Relaxed structures from a DFT study of an O vacancy near the interface of HfO2 on Si(001)

They can include metastable forms and reference structures, such as a clean host or a free molecule. Learned potentials proposed many of the starting structures, and made any amorphous part.

A periodic cell (H8Hf78O179Si208, charge +2), relaxed in HSE06:
473
Lattice="10.8885 10.8885 0 -10.8885 10.8885 0 -0.3885 -0.5417 31.6355" pbc="T T T"
O 1.33 9.359 0.162
O 1.348 20.243 0.174
O 1.213 4.179 0.259
O 1.175 15.025 0.283
Si -3.239 8.366 0.417
Si 7.618 8.376 0.377
Si 0.152 10.474 0.409
Si 5.362 10.717 0.443
Si 0.157 21.351 0.394
Si -5.531 10.651 0.507
Si 2.362 3.046 0.606
Si 2.387 13.95 0.553
Si -0.036 5.179 0.657
Si 2.381 8.225 0.7
Si 5.834 15.84 0.73
Si -0.038 16.061 0.654
Si 2.387 19.098 0.707
Si -3.47 14.08 0.779
Si 7.445 14.056 0.764
Si -5.077 15.89 0.762
Si 1.197 1.293 1.71
Si -1.556 9.469 1.713
Si 9.318 9.465 1.683
Si 1.224 12.193 1.687
Si -1.58 4.01 1.943
Si 3.956 4.097 1.941
Si -4.193 6.773 1.904
Si 6.701 6.803 1.93
Si -6.976 9.465 1.932
Si 3.923 9.501 1.883
Si -4.357 12.208 1.868
Si 6.535 12.214 1.865
Si -1.589 14.91 1.949
Si 3.968 14.977 1.923
Si 1.125 6.745 1.967
Si 1.126 17.621 1.968
Si -2.865 10.861 3.13
Si 8.016 10.856 3.119
Si -0.175 2.591 3.179
Si -0.26 8.146 3.219
Si 5.274 8.129 3.246
Si -8.348 10.9 3.199
Si 2.545 10.9 3.185
Si -0.164 13.481 3.16
Si -0.267 19.036 3.201
Si 2.573 5.444 3.28
Si -2.836 5.458 3.306
Si -5.598 8.097 3.256
Si 5.212 13.54 3.291
Si -5.672 13.552 3.294
Si 2.584 16.32 3.27
Si -2.836 16.361 3.317
Si 1.189 4.01 4.539
Si -4.221 9.507 4.536
Si 1.157 9.518 4.527
Si 6.665 9.512 4.536
Si 1.192 14.898 4.533
Si 1.148 20.401 4.527
Si 3.905 6.802 4.631
Si -7.015 12.203 4.636
Si -1.532 12.185 4.556
Si 3.87 12.2 4.635
Si 9.345 12.175 4.56
Si 6.625 14.942 4.577
Si -4.26 14.95 4.584
Si 3.907 17.674 4.635
Si -1.509 6.796 4.665
Si -1.499 17.691 4.668
Si -0.133 5.391 5.937
Si 2.515 8.165 5.929
Si -5.597 10.839 5.923
Si -0.187 10.843 5.934
Si 5.29 10.843 5.924
Si 10.697 10.839 5.937
Si -2.885 13.572 5.914
Si 7.996 13.568 5.915
Si -0.125 16.281 5.934
Si 2.515 19.048 5.924
Si 2.523 2.693 5.962
Si 5.264 5.411 5.957
Si -2.902 8.163 5.956
Si 7.984 8.164 5.953
Si 2.521 13.579 5.96
Si 5.269 16.29 5.96
Si 1.161 1.324 7.291
Si -1.524 4.042 7.268
Si 3.9 4.051 7.317
Si -4.259 6.787 7.29
Si 1.201 6.768 7.308
Si 6.63 6.789 7.29
Si -6.98 9.493 7.272
Si -1.537 9.498 7.32
Si 3.911 9.496 7.275
Si 9.348 9.496 7.323
Si -4.249 12.213 7.289
Si 1.161 12.214 7.292
Si 6.636 12.213 7.293
Si -1.519 14.935 7.267
Si 3.9 14.934 7.318
Si 1.205 17.654 7.31
Si -0.18 2.695 8.648
Si -2.877 5.422 8.612
Si -5.636 8.129 8.643
Si 5.254 8.13 8.644
Si -8.338 10.858 8.618
Si 2.551 10.86 8.619
Si -0.179 13.585 8.649
Si -2.875 16.311 8.611
Si 2.556 5.416 8.688
Si -0.178 8.123 8.664
Si -2.9 10.859 8.676
Si 7.987 10.859 8.678
Si -5.613 13.569 8.657
Si 5.273 13.568 8.662
Si 2.559 16.303 8.69
Si -0.177 19.01 8.664
Si -1.529 1.347 10.013
Si 1.177 4.04 10.028
Si -4.233 4.079 9.971
Si -6.955 6.773 10.037
Si -1.536 6.75 10.017
Si 3.934 6.773 10.035
Si -9.677 9.496 9.984
Si -4.289 9.486 10.013
Si 1.212 9.497 9.983
Si 6.598 9.487 10.016
Si -7.002 12.204 10.001
Si -1.529 12.237 10.012
Si 3.884 12.205 10.005
Si 1.179 14.928 10.029
Si -4.23 14.966 9.969
Si -1.535 17.637 10.017
Si -0.133 -0.014 11.332
Si -2.873 2.75 11.341
Si 7.946 8.085 11.349
Si -0.132 10.877 11.331
Si -2.873 13.637 11.341
Si 2.54 2.67 11.383
Si -5.585 5.391 11.376
Si -0.167 5.407 11.399
Si 5.306 5.392 11.371
Si -8.327 8.148 11.364
Si -2.944 8.085 11.35
Si 2.563 8.15 11.361
Si -5.663 10.847 11.372
Si 5.224 10.848 11.375
Si 2.54 13.559 11.388
Si -0.167 16.294 11.399
Si -1.534 9.488 12.572
Si 9.353 9.486 12.575
Si -4.309 12.31 12.613
Si 6.577 12.315 12.613
Si 3.935 4.024 12.707
Si 1.244 6.766 12.714
Si 3.933 14.913 12.714
Si 1.242 17.652 12.716
Si 1.194 1.319 12.781
Si -1.523 4.058 12.784
Si -4.263 6.726 12.795
Si 6.628 6.726 12.792
Si -7.005 9.483 12.782
Si 3.881 9.484 12.782
Si 1.193 12.209 12.784
Si -1.521 14.944 12.785
Si -2.899 10.929 13.792
Si 7.985 10.932 13.788
Si -0.195 8.148 13.94
Si -0.197 19.032 13.944
Si 2.649 5.405 14.08
Si -5.667 8.08 14.131
Si 5.224 8.082 14.127
Si -5.622 13.577 14.115
Si 5.267 13.579 14.122
Si 2.643 16.292 14.087
Si -0.124 2.724 14.156
Si -2.891 5.37 14.194
Si -8.345 10.858 14.182
Si 2.541 10.857 14.184
Si -0.125 13.611 14.161
Si -2.887 16.26 14.19
Si -4.207 9.592 15.135
Si 6.677 9.598 15.134
Si -1.65 1.321 15.277
Si -1.646 12.203 15.284
Si -1.416 6.769 15.388
Si -9.767 9.416 15.409
Si 1.118 9.418 15.413
Si -1.417 17.655 15.397
Si 1.31 4.095 15.503
Si 1.305 14.981 15.513
Si -4.296 4.022 15.585
Si -6.966 6.715 15.619
Si 3.928 6.717 15.614
Si -6.925 12.192 15.551
Si 3.959 12.192 15.552
Si -4.29 14.905 15.571
Si -2.767 8.349 16.414
Si 8.121 8.357 16.408
Si 10.329 10.605 16.532
Si 1.989 7.615 16.631
Si -0.565 10.597 16.55
Si 1.985 18.503 16.637
Si 0.334 5.87 16.696
Si -5.328 10.876 16.73
Si 5.552 10.876 16.734
Si 0.332 16.755 16.713
Si -3.208 13.178 16.755
Si 7.678 13.177 16.757
Si 2.923 2.977 16.875
Si 2.913 13.855 16.884
Si 5.162 5.198 17.075
Si 5.144 16.085 17.091
O -1.712 9.49 17.199
O 9.182 9.498 17.187
O -3.893 7.649 17.314
O 6.992 7.678 17.32
O -4.251 12 17.308
O 6.636 11.996 17.311
O 4.052 4.019 17.574
O 4.039 14.898 17.575
H -2.512 2.828 17.95
H -2.516 13.729 17.946
O -0.292 0.435 17.997
H 2.187 8.047 18.032
O -5.872 9.897 17.953
O 5.007 9.902 17.966
O -0.303 11.31 18.018
H 2.185 18.939 18.037
O -0.034 5.427 18.207
O -0.029 16.316 18.228
O 2.371 2.365 18.295
O 2.351 13.221 18.287
O -5.153 5.757 18.518
O 5.774 5.752 18.497
Hf -4.906 8.008 18.996
Hf 5.972 8.041 18.994
Hf -1.67 10.241 19.305
Hf 9.235 10.251 19.281
Hf 0.993 1.41 19.426
O -3.168 8.979 19.398
O 7.719 9.005 19.398
Hf 0.977 12.3 19.444
O -9.207 10.322 19.524
O 1.671 10.319 19.549
O -6.969 7.913 19.568
O 3.901 7.899 19.583
Hf -7.2 10.018 19.685
Hf 3.671 10.018 19.706
O -0.306 2.855 19.792
O -0.337 13.748 19.788
O -2.313 17.057 19.828
Hf -0.778 4.869 19.946
O -2.319 6.152 19.853
O -2.808 11.803 19.886
O 8.089 11.784 19.895
O -6.566 11.983 19.899
O 4.317 11.961 19.942
O -4.922 13.933 20.026
Hf -0.767 15.77 19.976
O 5.966 13.898 20.054
Hf -6.969 14.086 20.112
Hf 3.93 14.068 20.178
O -0.781 8.765 20.324
O -0.78 19.669 20.313
Hf -4.063 4.967 20.434
Hf -4.061 15.898 20.379
O 2.481 4.602 20.457
O 2.497 15.465 20.474
O -2.386 3.78 20.64
O 5.485 9.741 20.626
O -5.392 9.777 20.614
O -4.38 7.143 20.725
O 6.514 7.152 20.695
Hf -4.657 11.851 20.748
O -2.397 14.72 20.7
O -0.392 0.401 20.759
O -0.404 11.285 20.774
Hf 6.24 11.814 20.765
O 2.074 1.989 21.048
O 4.816 5.093 20.979
O 4.819 15.958 21.047
Hf 3.318 6.633 21.106
O 2.077 12.879 21.054
Hf 3.36 17.518 21.115
Hf -2.517 18.762 21.127
Hf -2.517 7.849 21.155
Hf -1.668 2.025 21.372
Hf -1.679 12.921 21.372
O 0.338 5.284 21.535
Hf -10.021 9.629 21.463
Hf 0.85 9.598 21.478
O 0.394 16.195 21.53
O 1.522 7.653 21.598
O -7.936 10.11 21.609
O 2.95 10.068 21.633
O 1.544 18.579 21.565
O -3.24 9.883 21.87
O 7.631 9.861 21.898
Hf 1.66 3.816 22.243
O 7.333 12.811 22.189
O -3.573 12.851 22.179
O -6.862 13.816 22.161
O 4.022 13.796 22.227
O 4.437 7.602 22.342
O -6.46 7.69 22.307
Hf 1.681 14.712 22.27
O -1.74 6.37 22.419
O -1.654 17.289 22.358
O -3.99 4.968 22.487
O -4.024 16.035 22.525
O -0.22 2.836 22.576
O -5.649 11.415 22.623
O 5.24 11.385 22.629
O -0.222 13.749 22.552
Hf -5.168 9.123 22.695
Hf 5.696 9.099 22.74
Hf -7.69 11.797 22.711
Hf 3.19 11.773 22.724
O -0.667 8.761 22.893
O 3.04 16.348 22.935
O -0.653 19.665 22.888
O 3.018 5.341 22.957
Hf 0.156 6.764 22.998
Hf 0.248 17.704 22.976
Hf -5.88 15.455 23.083
O 7.402 7.916 23.223
O -3.467 7.969 23.231
O -9.777 10.71 23.244
Hf 5.021 15.42 23.212
O 1.086 10.685 23.253
O -1.641 11.674 23.376
O 9.266 11.652 23.418
O 2.082 2.319 23.69
Hf -2.262 9.783 23.689
Hf 8.633 9.775 23.699
O 2.042 13.166 23.675
Hf -2.857 16.925 23.938
Hf -3.042 6.014 24.013
Hf 0.245 1.515 24.096
O 0.91 5.094 24.078
Hf -4.169 12.43 24.073
Hf 0.209 12.408 24.072
Hf 6.747 12.368 24.08
O 0.862 15.962 24.064
O -5.001 14.178 24.272
O 1.695 7.759 24.356
O 6.652 10.334 24.394
O -4.236 10.381 24.384
O -7.563 10.604 24.44
O 5.998 14.137 24.378
O 1.664 18.634 24.359
O -5.153 5.974 24.531
O 3.315 10.63 24.461
O -5.877 8.551 24.729
O 4.809 5.778 24.761
O -0.938 6.663 24.841
O 4.965 8.554 24.751
O -0.969 17.551 24.817
Hf 2.69 6.153 24.927
Hf 2.616 16.864 24.958
O 3.668 15.129 25.108
O -2.308 4.428 25.202
O -2.363 15.297 25.196
Hf -9.201 9.602 25.264
Hf 1.641 9.645 25.258
O 0.33 2.868 25.59
O -5.752 12.203 25.625
O 5.111 12.224 25.596
O 0.243 13.77 25.553
O -2.069 9.633 25.692
O 8.787 9.572 25.699
O -2.937 12.44 25.748
O -3.368 17.809 25.726
Hf -0.32 4.818 25.777
O -3.239 7.057 25.833
Hf -6.051 10.226 25.791
O -10.16 11.283 25.795
O 0.698 11.327 25.785
O 7.957 12.38 25.758
Hf -0.38 15.689 25.775
Hf 4.779 10.263 25.882
Hf -5.211 7.222 26.1
Hf 5.56 7.201 26.119
Hf 4.35 13.864 26.435
O 1.523 5.593 26.536
O -7.25 6.86 26.496
Hf -1.475 7.786 26.548
O 1.396 16.54 26.549
O 3.552 7.012 26.621
Hf -1.544 18.66 26.554
O 0.313 8.759 26.695
O 0.304 19.559 26.718
Hf -3.102 3.282 26.805
O -7.778 9.601 26.789
O 3.017 9.598 26.767
Hf -3.155 14.201 26.839
O 5.92 15.056 26.896
O -5.124 14.913 26.994
O 6.172 9.144 27.053
O -4.658 9.259 27.06
Hf -6.339 13.305 27.183
O -1.135 3.377 27.336
Hf 7.998 10.749 27.326
Hf -2.922 10.768 27.251
Hf 0.457 1.807 27.393
Hf 0.437 12.719 27.369
O 2.481 13.581 27.365
O -1.17 14.262 27.357
O 2.57 2.693 27.535
O -0.958 6.004 27.485
O -1.043 16.872 27.482
O -1.069 0.477 27.851
O 4.503 11.21 27.949
O -1.126 11.394 27.86
O -4.02 12.566 27.931
O 7.12 12.59 28.036
O -4.769 6.734 28.118
O 6.056 6.71 28.109
O -6.39 11.421 28.13
Hf 2.309 17.542 28.116
Hf 2.303 6.639 28.187
O -2.034 8.883 28.198
O 8.897 8.892 28.197
O -9.461 11.102 28.535
O 1.381 11.119 28.553
O -3.072 4.347 28.708
Hf -0.114 9.732 28.697
O -3.111 15.204 28.72
O 3.653 16.174 28.692
Hf -0.058 20.588 28.672
O 3.615 5.224 28.783
Hf -7.727 9.961 28.825
Hf 3.086 9.954 28.786
O 4.72 13.832 28.762
Hf -5.061 4.875 28.881
Hf -0.911 4.627 29.015
O -9.192 8.479 28.97
O 1.6 8.476 28.963
Hf -0.829 15.514 29.018
Hf -5.067 15.779 28.962
O 0.43 2.966 29.113
O 0.494 13.878 29.084
O 1.103 5.365 29.23
O -6.418 8.537 29.227
Hf -4.44 8.47 29.176
Hf 6.295 8.474 29.186
O 6.923 10.423 29.162
O -3.862 10.458 29.249
O -5.99 13.786 29.181
Hf 2.471 14.507 29.175
O 1.164 16.261 29.176
Hf 2.331 3.659 29.338
O 4.32 8.462 29.26
Hf 5.643 12.049 29.286
Hf -5.077 11.99 29.626
O -3.376 7.365 30.518
O 7.445 7.359 30.478
O -0.699 10.23 30.527
O 10.234 10.204 30.5
O -6.453 10.816 30.727
O 4.458 10.884 30.664
O 2.741 13.312 30.743
O -5.499 4.83 30.8
O -8.189 13.247 30.796
O -1.163 5.073 30.927
H -3.601 13.197 30.918
H 7.26 13.176 30.916
O -5.493 15.89 30.873
O -1.141 15.97 30.913
H 2.637 7.008 31.172
H 2.662 17.897 31.183
O -4.787 9.001 31.627
O 6.073 9.017 31.58

A periodic cell (H8Hf78O179Si208, charge +1, net moment 1 μB), relaxed in HSE06:
473
Lattice="10.8885 10.8885 0 -10.8885 10.8885 0 -0.3885 -0.5417 31.6355" pbc="T T T"
O 1.319 9.347 0.17
O 1.345 20.255 0.185
O 1.186 4.128 0.282
O 1.184 15.027 0.303
Si -3.277 8.376 0.379
Si 7.636 8.389 0.395
Si 0.16 10.486 0.399
Si 5.379 10.726 0.44
Si 0.153 21.361 0.409
Si 2.402 3.061 0.544
Si -5.562 10.688 0.457
Si 2.404 13.962 0.556
Si -0.02 5.174 0.652
Si 2.387 8.225 0.696
Si 5.839 15.845 0.737
Si -5.069 15.852 0.727
Si -0.023 16.071 0.67
Si 2.381 19.107 0.721
Si -3.461 14.062 0.752
Si 7.448 14.062 0.772
Si 1.227 1.308 1.681
Si -1.575 9.479 1.675
Si 9.326 9.472 1.707
Si 1.235 12.198 1.683
Si -4.371 12.214 1.847
Si -1.579 4.026 1.941
Si 3.965 4.095 1.929
Si -4.196 6.787 1.901
Si 6.687 6.792 1.889
Si -6.976 9.489 1.919
Si 3.93 9.507 1.873
Si 6.539 12.222 1.873
Si -1.594 14.908 1.929
Si 3.975 14.987 1.937
Si 1.136 6.741 1.962
Si 1.13 17.629 1.988
Si -2.882 10.861 3.109
Si 8.018 10.863 3.129
Si -0.163 13.487 3.148
Si -0.159 2.599 3.157
Si -5.604 8.112 3.246
Si 5.277 8.123 3.228
Si -0.27 8.151 3.19
Si -8.354 10.905 3.194
Si 2.552 10.903 3.18
Si -0.268 19.037 3.218
Si 2.582 5.438 3.273
Si -2.837 5.47 3.303
Si -5.682 13.54 3.287
Si 5.217 13.546 3.299
Si 2.589 16.326 3.282
Si -2.849 16.356 3.293
Si 1.192 4.013 4.533
Si -4.222 9.51 4.53
Si 1.151 9.518 4.509
Si 6.663 9.508 4.529
Si -1.538 12.185 4.536
Si 1.19 14.898 4.531
Si 1.149 20.407 4.531
Si 3.908 6.802 4.621
Si -7.022 12.203 4.637
Si 3.871 12.202 4.635
Si 9.359 12.187 4.551
Si -4.267 14.945 4.569
Si 6.629 14.951 4.579
Si 3.911 17.686 4.636
Si -1.506 6.807 4.656
Si -1.517 17.684 4.66
Si -0.131 5.396 5.928
Si 5.265 5.41 5.949
Si 2.512 8.166 5.916
Si -5.6 10.841 5.92
Si -0.192 10.845 5.919
Si 5.291 10.84 5.921
Si 10.697 10.847 5.937
Si -2.888 13.572 5.901
Si 8.005 13.574 5.91
Si -0.133 16.28 5.928
Si 2.516 19.054 5.926
Si 2.52 2.696 5.962
Si -2.903 8.167 5.95
Si 7.98 8.163 5.951
Si 2.52 13.58 5.958
Si 5.271 16.298 5.961
Si 1.161 1.328 7.294
Si -1.521 4.049 7.266
Si 3.9 4.053 7.313
Si -4.256 6.792 7.291
Si 1.203 6.77 7.303
Si 6.627 6.787 7.288
Si -6.979 9.496 7.274
Si -1.537 9.502 7.314
Si 3.906 9.495 7.268
Si 9.346 9.498 7.318
Si -4.25 12.215 7.282
Si 1.157 12.213 7.285
Si 6.64 12.214 7.285
Si -1.524 14.932 7.261
Si 3.899 14.938 7.314
Si 1.2 17.656 7.303
Si -2.875 5.425 8.613
Si -5.635 8.132 8.645
Si 5.25 8.13 8.641
Si -8.338 10.862 8.62
Si 2.547 10.86 8.614
Si -0.182 13.584 8.643
Si -2.877 16.31 8.607
Si -0.18 2.699 8.651
Si 2.556 5.418 8.686
Si -0.178 8.126 8.659
Si -2.901 10.861 8.672
Si 7.986 10.861 8.676
Si -5.613 13.571 8.654
Si 5.275 13.57 8.656
Si 2.555 16.305 8.685
Si -0.179 19.012 8.66
Si -1.53 1.349 10.014
Si 1.178 4.043 10.03
Si -4.233 4.08 9.969
Si -6.957 6.774 10.035
Si -1.534 6.753 10.017
Si 3.933 6.774 10.036
Si -9.677 9.497 9.982
Si -4.288 9.489 10.013
Si 1.21 9.498 9.981
Si 6.596 9.488 10.013
Si -7.001 12.207 10.002
Si -1.53 12.237 10.01
Si 3.884 12.206 9.998
Si 1.176 14.928 10.024
Si -4.231 14.966 9.967
Si -1.537 17.638 10.013
Si -0.132 -0.014 11.333
Si -2.874 2.752 11.341
Si 7.944 8.085 11.347
Si -0.134 10.878 11.33
Si -2.874 13.637 11.341
Si 2.542 2.671 11.386
Si -5.587 5.393 11.374
Si -0.166 5.411 11.402
Si 5.305 5.391 11.371
Si -2.943 8.087 11.351
Si -8.328 8.15 11.363
Si 2.56 8.15 11.361
Si -5.662 10.849 11.375
Si 5.221 10.849 11.373
Si 2.54 13.56 11.383
Si -0.169 16.293 11.395
Si -1.535 9.49 12.576
Si 9.354 9.484 12.575
Si -4.307 12.311 12.617
Si 6.575 12.315 12.611
Si 3.937 4.024 12.711
Si 1.245 6.769 12.72
Si 3.931 14.914 12.711
Si 1.239 17.652 12.713
Si 1.196 1.318 12.784
Si -1.523 4.06 12.787
Si -4.264 6.728 12.795
Si 6.627 6.726 12.792
Si -7.005 9.483 12.783
Si 3.878 9.485 12.782
Si 1.192 12.21 12.781
Si -1.523 14.944 12.784
Si -2.9 10.929 13.8
Si 7.986 10.931 13.786
Si -0.194 8.154 13.946
Si -0.2 19.027 13.948
Si 2.652 5.406 14.085
Si -5.667 8.081 14.135
Si 5.221 8.081 14.125
Si -5.619 13.577 14.121
Si 5.266 13.581 14.119
Si 2.638 16.294 14.083
Si -0.123 2.724 14.158
Si -2.891 5.373 14.196
Si -8.345 10.854 14.189
Si 2.537 10.859 14.185
Si -0.126 13.612 14.16
Si -2.887 16.26 14.192
Si -4.206 9.591 15.144
Si 6.675 9.598 15.128
Si -1.649 1.318 15.277
Si -1.641 12.203 15.289
Si -1.415 6.774 15.39
Si -9.768 9.408 15.413
Si 1.114 9.427 15.424
Si -1.42 17.651 15.406
Si 1.314 4.092 15.506
Si 3.956 12.195 15.549
Si 1.3 14.985 15.51
Si -4.298 4.024 15.583
Si -6.972 6.713 15.618
Si 3.933 6.716 15.621
Si -6.92 12.187 15.557
Si -4.288 14.908 15.578
Si -2.762 8.353 16.427
Si 8.107 8.351 16.41
Si 10.324 10.595 16.531
Si 1.991 7.618 16.629
Si -0.571 10.601 16.573
Si 1.981 18.495 16.647
Si 0.339 5.872 16.693
Si -5.321 10.875 16.746
Si 5.549 10.876 16.727
Si 0.324 16.746 16.732
Si -3.2 13.182 16.759
Si 7.677 13.177 16.753
Si 2.928 2.973 16.88
Si 2.903 13.856 16.879
Si 5.168 5.199 17.09
Si 5.138 16.084 17.09
O -1.716 9.494 17.214
O 9.173 9.491 17.182
O -3.885 7.645 17.321
O 6.971 7.676 17.315
O -4.238 12 17.312
O 6.632 11.997 17.299
O 4.057 4.014 17.573
O 4.031 14.898 17.565
H -2.513 2.827 17.945
O -0.289 0.415 17.997
H 2.183 8.044 18.033
O -5.861 9.9 17.97
O 5.005 9.901 17.95
O -0.325 11.322 18.037
H -2.51 13.729 17.953
H 2.197 18.933 18.044
O -0.025 5.436 18.205
O -0.039 16.297 18.241
O 2.379 2.353 18.294
O 2.321 13.224 18.268
O 5.774 5.743 18.517
O -5.159 5.76 18.513
Hf -4.898 8.008 19.004
Hf 5.979 8.023 19.016
Hf 9.236 10.231 19.283
Hf -1.688 10.268 19.339
Hf 0.996 1.402 19.427
O -3.178 8.998 19.407
O 7.736 8.967 19.398
O -9.192 10.317 19.531
O 1.673 10.332 19.541
Hf 0.974 12.312 19.46
O -6.952 7.925 19.586
O 3.905 7.9 19.564
Hf -7.18 10.027 19.717
Hf 3.674 10.023 19.69
O -0.305 2.852 19.766
O -0.353 13.742 19.815
O -2.324 17.026 19.837
Hf -0.766 4.876 19.946
O -2.302 6.161 19.862
O 8.08 11.768 19.873
O -6.549 11.988 19.919
O 4.317 11.97 19.919
O -2.821 11.827 19.959
O 5.972 13.908 20.032
Hf -0.772 15.752 20.003
O -4.914 13.93 20.08
Hf -6.972 14.081 20.127
Hf 3.941 14.082 20.189
O -0.791 8.786 20.337
O -0.768 19.649 20.308
O 2.478 4.593 20.449
Hf -4.048 4.975 20.434
Hf -4.055 15.876 20.434
O 2.513 15.481 20.483
O -2.379 3.781 20.611
O 5.5 9.742 20.595
O -0.401 0.39 20.745
O -4.369 7.138 20.721
O 6.522 7.134 20.728
O -5.386 9.798 20.665
Hf 6.233 11.826 20.744
O -0.398 11.295 20.79
Hf -4.663 11.858 20.827
O -2.392 14.711 20.78
O 4.812 5.096 20.998
O 2.059 1.976 21.051
Hf 3.311 6.646 21.095
O 2.094 12.896 21.053
O 4.838 15.968 21.056
Hf 3.384 17.535 21.145
Hf -2.503 18.749 21.145
Hf -2.516 7.864 21.177
Hf -1.673 2.023 21.338
O 0.345 5.292 21.536
Hf -10.019 9.614 21.456
Hf 0.857 9.609 21.483
Hf -1.677 12.912 21.456
O 0.401 16.194 21.541
O 1.527 7.664 21.578
O -7.939 10.095 21.629
O 2.966 10.074 21.615
O 1.554 18.571 21.577
O 7.649 9.83 21.884
O -3.215 9.892 21.885
Hf 1.65 3.814 22.247
O 7.332 12.825 22.158
O -6.898 13.813 22.162
O 4.056 13.798 22.223
O 4.428 7.636 22.312
O -6.44 7.705 22.342
O -3.596 12.856 22.308
Hf 1.705 14.723 22.283
O -1.717 6.399 22.43
O -1.664 17.259 22.373
O -0.235 2.832 22.543
O -3.956 4.972 22.481
O 5.26 11.374 22.606
O -0.185 13.758 22.572
O -4.044 15.932 22.603
Hf 5.707 9.099 22.727
O -5.698 11.406 22.681
Hf 3.214 11.77 22.72
Hf -5.159 9.148 22.768
Hf -7.737 11.772 22.751
O 3.013 5.382 22.926
O -0.628 8.779 22.914
O 3.062 16.354 22.943
O -0.654 19.649 22.882
Hf 0.193 6.778 23.015
Hf 0.25 17.693 22.989
Hf -5.949 15.466 23.095
O 7.41 7.903 23.234
O -3.452 7.985 23.25
O -9.793 10.717 23.218
O 1.141 10.694 23.247
Hf 5.051 15.436 23.218
O -1.543 11.667 23.361
O 9.226 11.653 23.4
O 2.049 2.314 23.696
Hf -2.233 9.817 23.71
Hf 8.63 9.759 23.702
O 2.089 13.178 23.679
Hf -3.016 6.028 24.018
Hf -2.857 16.899 23.966
Hf 0.201 1.513 24.077
O 0.917 5.075 24.066
Hf 0.268 12.41 24.091
Hf 6.796 12.383 24.069
O 0.89 15.965 24.077
Hf -4.272 12.413 24.179
O 1.722 7.726 24.358
O -4.171 10.414 24.364
O 6.678 10.357 24.379
O 6.031 14.15 24.373
O 1.661 18.629 24.361
O -5.12 6.009 24.507
O 3.347 10.636 24.455
O -7.623 10.654 24.537
O -5.418 14.094 24.451
O 4.909 5.881 24.687
O 5 8.587 24.737
O -0.91 6.674 24.85
O -5.877 8.631 24.778
O -0.958 17.548 24.826
Hf 2.744 6.079 24.949
Hf 2.646 16.882 24.976
O 3.708 15.146 25.101
O -2.292 4.443 25.214
O -2.32 15.283 25.209
Hf -9.274 9.584 25.287
Hf 1.685 9.613 25.251
O 0.263 2.868 25.54
O 5.153 12.24 25.577
O 0.289 13.776 25.565
O -2.048 9.631 25.714
O 8.788 9.572 25.697
O -2.972 12.473 25.738
O -3.342 17.814 25.735
Hf -0.302 4.83 25.767
O -3.196 7.049 25.85
O -10.227 11.283 25.771
O 0.769 11.322 25.79
O -5.75 12.159 25.761
O 7.994 12.401 25.753
Hf -0.333 15.706 25.793
Hf 4.808 10.287 25.868
Hf -6.197 10.234 25.979
Hf 5.591 7.238 26.114
Hf -5.168 7.26 26.097
Hf -6.489 13.898 26.407
Hf 4.404 13.884 26.421
O 1.496 5.644 26.537
O -7.187 6.854 26.49
O 3.593 6.993 26.599
Hf -1.438 7.79 26.568
O 1.444 16.582 26.575
Hf -1.557 18.651 26.566
O 0.371 8.748 26.698
O 0.253 19.589 26.713
Hf -3.06 3.301 26.825
O -7.923 9.486 26.826
O 3.067 9.582 26.762
O -4.923 4.181 26.901
Hf -3.044 14.183 26.927
O -4.924 15.067 26.874
O 6.207 9.172 27.036
O -4.683 9.18 27.078
O 2.515 2.677 27.319
Hf -2.862 10.723 27.343
Hf 7.995 10.773 27.302
Hf 0.47 1.821 27.353
O -1.089 3.388 27.351
Hf 0.519 12.729 27.377
O 2.543 13.601 27.358
O -1.069 14.304 27.385
O -0.922 6.013 27.516
O -1.009 16.887 27.501
O -1.048 11.409 27.844
O -1.086 0.481 27.855
O 4.535 11.234 27.937
O -6.418 11.125 28.023
O 7.123 12.606 28.016
O -4.76 6.729 28.117
O 6.111 6.728 28.111
O -3.746 12.56 28.064
Hf 2.304 6.65 28.153
O -1.935 8.936 28.206
O 8.846 8.874 28.21
Hf 2.426 17.604 28.155
O 3.678 5.25 28.645
O -9.494 11.093 28.551
O 1.46 11.138 28.556
O -3.025 4.337 28.719
Hf -0.04 9.754 28.691
O -6.137 13.803 28.723
O 3.724 16.182 28.696
Hf -0.116 20.589 28.689
Hf 3.156 9.952 28.784
O 4.759 13.847 28.773
O -3.077 15.21 28.764
Hf -4.998 4.877 28.893
Hf -7.83 9.938 28.898
Hf -5.043 15.767 28.888
Hf -0.792 4.617 29.021
O -9.31 8.465 29.006
O 1.66 8.486 28.975
Hf -0.715 15.553 29.044
O 0.538 2.952 29.079
Hf 2.504 3.592 29.148
O 0.576 13.896 29.098
O 1.211 5.323 29.216
O -6.643 8.334 29.183
Hf -4.638 8.459 29.201
Hf 6.386 8.484 29.176
O -3.972 10.4 29.202
O 6.949 10.451 29.164
Hf 2.549 14.528 29.173
O 1.251 16.29 29.19
O 4.411 8.492 29.268
Hf -5.238 12.023 29.289
Hf 5.668 12.063 29.286
O -3.458 7.364 30.479
O 7.481 7.364 30.505
O 10.197 10.209 30.525
O -0.649 10.266 30.514
O -6.499 10.791 30.653
O 4.475 10.898 30.665
O -8.11 13.305 30.745
O -5.484 4.832 30.808
O 2.785 13.346 30.762
O -5.541 15.716 30.797
O -1.116 5.092 30.916
H -3.653 13.179 30.904
H 7.269 13.184 30.925
O -1.088 16.013 30.924
H 2.645 7.014 31.168
H 2.65 17.895 31.201
O -4.861 8.985 31.584
O 6.11 9.042 31.598
